Relaxed structures: Pm-3m BaZrO3(100) on Fd-3m Ge(100)

1 cell of BaZrO3(100) on 1 of Ge(100), with [001] along [011]; the film is strained by −4.6% and −4.6% in the plane and +2.8% along its normal. The learned potential PET-MAD placed the film on the substrate, for up to three pairs of terminations. DFT then relaxed up to 6 Å on each side of the interface, with the rest of the substrate held and the rest of the film rigid, and the same atoms of each slab alone.

The interface (5 Ba, 16 Ge, 2 H, 15 O and 5 Zr atoms), relaxed in r2SCAN+rVV10:
43
Lattice="4.0008 0 0 0 4.0008 0 0 0 57.6" pbc="T T F"
H 1.194 2.016 7.051
H 2.812 2.007 7.056
Ge 0.005 2.009 7.995
Ge 0.003 0.008 9.372
Ge 2.004 0.005 10.782
Ge 2.001 2.005 12.203
Ge 0 2 13.619
Ge 0 0 15.034
Ge 2 0 16.448
Ge 2 2 17.863
Ge 0 2 19.277
Ge 0 0 20.692
Ge 2 0 22.106
Ge 2 2 23.521
Ge 3.997 2 24.941
Ge 0.034 0 26.366
Ge 2.036 0 27.821
Ge 1.136 2 29.02
O 1.739 2.001 30.943
Ba 3.554 4 30.963
O 1.619 0 33.065
Zr 1.626 2 33.101
O 3.631 2.001 33.155
Ba 3.632 0 35.26
O 1.637 2 35.255
O 1.633 0 37.41
Zr 1.633 2.001 37.41
O 3.633 2.001 37.41
Ba 3.633 0 39.566
O 1.633 2.001 39.566
O 1.633 0 41.722
Zr 1.633 2.001 41.722
O 3.633 2.001 41.722
Ba 3.633 0 43.877
O 1.633 2.001 43.877
O 1.633 3.999 45.95
Zr 1.632 2.001 46.02
O 3.633 1.993 46.094
O 1.632 1.998 48.186
Ba 3.634 3.999 48.204
O 1.636 3.998 50.047
Zr 1.632 1.997 50.26
O 3.635 1.994 50.588

The strained slab of Pm-3m BaZrO3(100) alone (5 Ba, 15 O and 5 Zr atoms), relaxed in r2SCAN+rVV10:
25
Lattice="4.0008 0 0 0 4.0008 0 0 0 33.6" pbc="T T F"
O 1.613 1.998 6.992
Ba 3.616 4 7.061
Zr 1.614 1.999 9.095
O 3.615 1.992 9.111
O 1.616 3.998 9.112
O 1.615 1.999 11.287
Ba 3.615 4 11.3
O 1.615 0 13.431
Zr 1.615 2 13.431
O 3.615 2 13.431
Ba 3.615 0 15.586
O 1.615 2 15.586
O 1.615 0 17.742
Zr 1.615 2 17.742
O 3.615 2 17.742
Ba 3.615 0 19.898
O 1.615 2 19.898
Zr 1.614 2 22.041
O 1.615 3.999 21.97
O 3.615 1.993 22.114
O 1.614 1.998 24.206
Ba 3.616 3.999 24.224
O 1.619 3.998 26.068
Zr 1.614 1.997 26.28
O 3.617 1.994 26.608

The interface (5 Ba, 16 Ge, 2 H, 15 O and 5 Zr atoms), relaxed in r2SCAN+rVV10:
43
Lattice="4.0008 0 0 0 4.0008 0 0 0 57.6" pbc="T T F"
H 1.194 2.016 6.944
H 2.812 2.007 6.949
Ge 0.005 2.009 7.888
Ge 0.003 0.008 9.265
Ge 2.004 0.005 10.675
Ge 2.001 2.005 12.095
Ge 0 2 13.512
Ge 0 0 14.927
Ge 2 0 16.341
Ge 2 2 17.756
Ge 0 2 19.17
Ge 0 0 20.585
Ge 2 0 21.999
Ge 2 2 23.414
Ge 4 2 24.838
Ge 0.067 4 26.268
Ge 2.086 3.999 27.723
Ge 1.282 1.998 28.902
O 2.01 1.996 30.912
Zr 3.972 1.996 31.33
O 0.004 3.997 31.665
O 0.017 1.996 33.491
Ba 1.995 3.996 33.514
O 2.01 1.991 35.567
Zr 0.008 1.995 35.652
O 0.013 3.995 35.745
O 0.012 1.995 37.809
Ba 2.012 3.995 37.809
Zr 0.012 1.995 39.965
O 2.012 1.995 39.965
O 0.012 3.995 39.965
O 0.012 1.995 42.121
Ba 2.012 3.995 42.121
Zr 0.012 1.995 44.276
O 2.012 1.995 44.276
O 0.012 3.995 44.276
O 0.012 1.994 46.421
Ba 2.011 3.994 46.408
Zr 0.009 1.993 48.612
O 2.007 1.981 48.599
O 3.997 3.992 48.593
Ba 2.014 3.995 50.644
O 0.007 1.992 50.713

The strained slab of Pm-3m BaZrO3(100) alone (5 Ba, 15 O and 5 Zr atoms), relaxed in r2SCAN+rVV10:
25
Lattice="4.0008 0 0 0 4.0008 0 0 0 33.6" pbc="T T F"
O 2.036 1.991 6.943
Zr 0.036 1.992 7.309
O 0.036 3.992 7.553
O 0.036 1.992 9.386
Ba 2.036 3.992 9.374
O 2.036 1.993 11.465
Zr 0.035 1.993 11.559
O 0.037 3.993 11.652
O 0.035 1.993 13.705
Ba 2.035 3.994 13.705
Zr 0.035 1.993 15.861
O 2.035 1.993 15.861
O 0.035 3.994 15.861
O 0.035 1.993 18.017
Ba 2.035 3.994 18.017
Zr 0.035 1.993 20.172
O 2.035 1.993 20.172
O 0.035 3.994 20.172
O 0.035 1.992 22.317
Ba 2.034 3.992 22.304
Zr 0.032 1.991 24.508
O 2.03 1.979 24.495
O 0.019 3.99 24.489
Ba 2.037 3.993 26.54
O 0.03 1.99 26.609
